Relaxed surfaces of SiBe4P4 (P-43m)

Miller indices refer to the conventional cell with roughly a = 5.1 Å. A slab's termination, or an adsorbate's site, needn't be the most stable one. Unless it was free, the lattice is the bulk crystal's, which may come from another functional.

A (111) slab (16 Be, 16 P and 4 Si atoms), relaxed in r2SCAN with the first 18 atoms held:
36
Lattice="7.1951 0 0 3.5976 6.2312 0 0 0 24.0009" pbc="T T F"
Be 7.195 4.154 9.797
P 7.195 2.11 10.52
P 5.425 5.176 10.52
P 8.965 5.176 10.52
P 3.598 2.077 10.567
Si 0 0 11.266
Be 3.598 0 11.266
Be 1.799 3.116 11.266
Be 5.396 3.116 11.266
Be 3.598 2.077 12.735
P 0 0 13.505
P 3.598 0.033 13.457
P 1.828 3.099 13.457
P 5.367 3.099 13.457
Be 1.799 1.039 14.203
Be 5.396 1.039 14.203
Be 3.598 4.154 14.203
Si 7.195 4.154 14.203
Be 0 0 7.359
P 1.797 1.037 7.464
P 5.398 1.037 7.464
P 3.598 4.156 7.464
P 7.195 4.154 7.671
Si 3.598 2.077 8.303
Be 7.195 2.103 8.305
Be 5.419 5.18 8.305
Be 8.971 5.18 8.305
Be 0 0 15.657
P 1.789 1.033 16.438
P 5.406 1.033 16.438
P 3.598 4.165 16.438
P 7.195 4.154 16.488
Be 7.195 2.08 16.719
Be 5.399 5.191 16.719
Be 8.992 5.191 16.719
Si 3.598 2.077 17.496

A (110) slab (12 Be, 12 P and 3 Si atoms), relaxed in r2SCAN with the first 9 atoms held:
27
Lattice="5.0877 0 0 0 7.1951 0 0 0 22.7428" pbc="T T F"
P 1.292 0 10.515
Be 2.544 1.799 10.486
P 1.292 3.598 10.458
Be 2.544 5.396 10.486
Be 0 0 12.285
Be 2.544 0 12.285
P 3.795 1.77 12.285
Si 0 3.598 12.285
P 3.795 5.425 12.285
P 1.238 0 6.696
P 1.36 3.598 6.806
Be 2.184 1.737 7.328
Be 2.184 5.458 7.328
Be 3.277 3.598 7.614
Si 0.067 0 8.508
P 3.826 1.824 8.731
Be 0.14 3.598 8.689
P 3.826 5.371 8.731
Be 2.575 1.793 14.123
P 1.329 3.598 14.122
Be 2.575 5.402 14.123
P 1.369 0 14.201
Si 4.43 0 15.154
Be 2.78 3.598 15.589
Be 4.998 3.598 15.64
P 3.845 1.894 16.19
P 3.845 5.301 16.19

A (221) slab (24 Be, 24 P and 6 Si atoms), relaxed in r2SCAN with the first 21 atoms held:
54
Lattice="7.1951 0 0 3.5976 10.7927 0 0 0 23.8954" pbc="T T F"
Be 3.598 0 10.252
Be 1.799 5.396 10.252
Be 5.396 5.396 10.252
P 1.828 1.18 10.669
P 5.367 1.18 10.669
Be 3.598 2.398 11.1
Si 7.195 2.398 11.1
P 7.195 9.023 11.503
P 3.598 9.004 11.558
Be 3.598 4.797 11.948
Be 5.396 10.193 11.948
Be 8.994 10.193 11.948
P 5.367 5.977 12.365
P 9.023 5.977 12.365
Be 3.598 7.195 12.796
Si 7.195 7.195 12.796
P 3.598 3.027 13.199
P 7.195 3.008 13.254
Be 1.799 4.197 13.644
Be 5.396 4.197 13.644
Be 3.598 9.593 13.644
P 1.677 2.459 7.056
P 5.518 2.459 7.056
Be 7.195 1.136 7.215
Be 7.195 3.371 7.968
P 3.598 10.091 8.019
Si 3.598 2.57 8.149
P 7.195 10.355 8.167
Be 1.754 0.547 8.57
Be 5.441 0.547 8.57
P 5.411 7.164 8.834
P 8.98 7.164 8.834
Be 7.195 8.531 9.348
Be 7.195 6.375 9.357
Si 3.598 8.343 9.375
P 3.598 4.218 9.79
P 7.195 4.253 9.853
P 1.766 0.022 14.072
P 5.43 0.022 14.072
Be 7.195 1.208 14.573
Si 3.598 1.226 14.658
P 7.195 7.792 14.975
Be 5.465 8.943 14.986
Be 8.925 8.943 14.986
Si 3.598 5.785 15.179
P 3.598 8.003 15.21
Be 7.195 3.458 15.305
Be 7.195 5.897 15.795
P 1.78 4.804 15.983
P 5.415 4.804 15.983
Be 1.881 2.77 16.62
Be 5.314 2.77 16.62
P 7.195 1.877 16.67
P 3.598 1.595 16.788

A (211) slab (40 Be, 40 P and 10 Si atoms), relaxed in r2SCAN with the first 36 atoms held:
90
Lattice="8.8122 0 0 0 14.3902 0 0 0 23.0667" pbc="T T F"
Be 2.937 1.799 9.976
P 5.129 1.828 9.959
Be 2.937 5.396 9.976
P 5.129 5.367 9.959
Be 2.937 8.994 9.976
P 5.129 9.023 9.959
Be 2.937 12.591 9.976
P 5.129 12.563 9.959
Be 1.469 0 11.014
Si 5.875 0 11.014
P 8.113 0 11.014
Be 5.875 3.598 11.014
P 8.066 3.598 11.047
Be 1.469 7.195 11.014
Si 5.875 7.195 11.014
P 8.113 7.195 11.014
Be 5.875 10.793 11.014
P 8.066 10.793 11.047
P 2.191 1.77 12.036
P 2.191 5.425 12.036
P 2.191 8.965 12.036
P 2.191 12.62 12.036
Be 0 1.799 12.053
Be 0 5.396 12.053
Be 0 8.994 12.053
Be 0 12.591 12.053
Be 2.937 0 13.091
P 5.129 0 13.125
Si 2.937 3.598 13.091
P 5.176 3.598 13.091
Be 7.343 3.598 13.091
Be 2.937 7.195 13.091
P 5.129 7.195 13.125
Si 2.937 10.793 13.091
P 5.176 10.793 13.091
Be 7.343 10.793 13.091
Be 6.406 5.419 6.505
Be 6.405 12.615 6.503
P 5.332 0.111 6.607
P 5.334 7.306 6.608
P 5.317 3.632 6.69
P 5.318 10.827 6.69
Be 3.436 4.074 7.403
Be 3.437 11.27 7.403
P 8.182 1.73 7.705
P 8.186 8.924 7.705
P 8.138 5.337 7.766
P 8.138 12.533 7.764
Be 5.942 1.911 7.86
Si 3.9 6.152 7.855
Be 6.985 7.189 7.893
Be 5.946 9.107 7.858
Si 3.896 13.349 7.854
Be 6.983 14.384 7.891
Be 6.213 4.468 8.413
Be 6.212 11.665 8.411
Be 0.127 7.151 8.808
Be 0.124 14.346 8.808
Si 0.051 3.467 8.901
Si 0.051 10.664 8.901
P 2.226 0.059 8.976
P 2.253 3.568 9.025
P 2.228 7.253 8.976
P 2.253 10.763 9.025
Si 0.238 -0.001 14.042
Si 0.237 7.195 14.043
Be 5.744 1.727 14.249
Be 5.743 8.922 14.249
P 7.946 1.895 14.348
P 7.945 5.298 14.344
Be 5.73 5.462 14.259
P 7.945 9.09 14.349
P 7.945 12.493 14.344
Be 5.731 12.657 14.259
Be 0.279 3.597 14.886
Be 4.122 7.185 14.913
Be 0.279 10.792 14.886
Be 4.122 14.38 14.913
P 2.021 -0.001 15.337
P 2.331 3.598 15.269
P 2.021 7.194 15.336
P 2.331 10.793 15.269
Be 3.096 1.73 15.867
Be 3.093 5.462 15.876
Be 3.095 8.925 15.867
Be 3.094 12.657 15.876
P 5.05 1.171 16.359
P 5.049 6.019 16.37
P 5.05 8.366 16.36
P 5.049 13.215 16.369

A (110) slab (24 Be, 24 P and 6 Si atoms), relaxed in r2SCAN:
54
Lattice="7.1951 0 0 0 10.1754 0 0 0 24.5704" pbc="T T F"
P 0 9.065 6.605
P 3.598 9.027 6.965
Be 1.722 8.096 7.198
Be 5.473 8.096 7.198
Be 3.598 0.966 7.38
Si 0 0.153 8.379
P 1.861 6.34 8.418
P 5.334 6.34 8.418
P 1.925 1.336 8.632
P 5.271 1.336 8.632
Be 3.598 7.863 8.734
Be 3.598 5.295 8.996
Be 3.598 10.116 9.081
Si 0 5.683 9.409
Be 1.852 2.587 10.372
Be 5.343 2.587 10.372
P 0 3.759 10.418
P 3.598 3.819 10.429
P 0 8.86 10.381
Be 1.759 7.613 10.56
Be 5.436 7.613 10.56
P 3.598 8.746 10.656
P 1.71 1.279 12.212
P 5.485 1.279 12.212
Si 3.598 5.134 12.21
Be 0 7.836 12.234
Be 0 10.139 12.195
Be 0 2.749 12.337
Si 3.598 0.046 12.361
Be 0 5.051 12.376
P 1.71 6.367 12.358
P 5.485 6.367 12.358
P 3.598 3.658 13.914
Be 1.759 2.525 14.011
Be 5.436 2.525 14.011
P 3.598 8.906 14.142
P 0 3.772 14.19
Be 1.852 7.675 14.198
Be 5.343 7.675 14.198
P 0 8.846 14.152
Si 0 0.595 15.161
Be 3.598 5.028 15.49
Be 3.598 0.207 15.574
Be 3.598 2.776 15.836
P 1.925 6.423 15.939
P 5.271 6.423 15.939
P 1.861 1.252 16.152
P 5.334 1.252 16.152
Si 0 5.241 16.191
Be 3.598 6.054 17.19
Be 1.722 3.009 17.372
Be 5.473 3.009 17.372
P 3.598 3.939 17.606
P 0 3.978 17.966
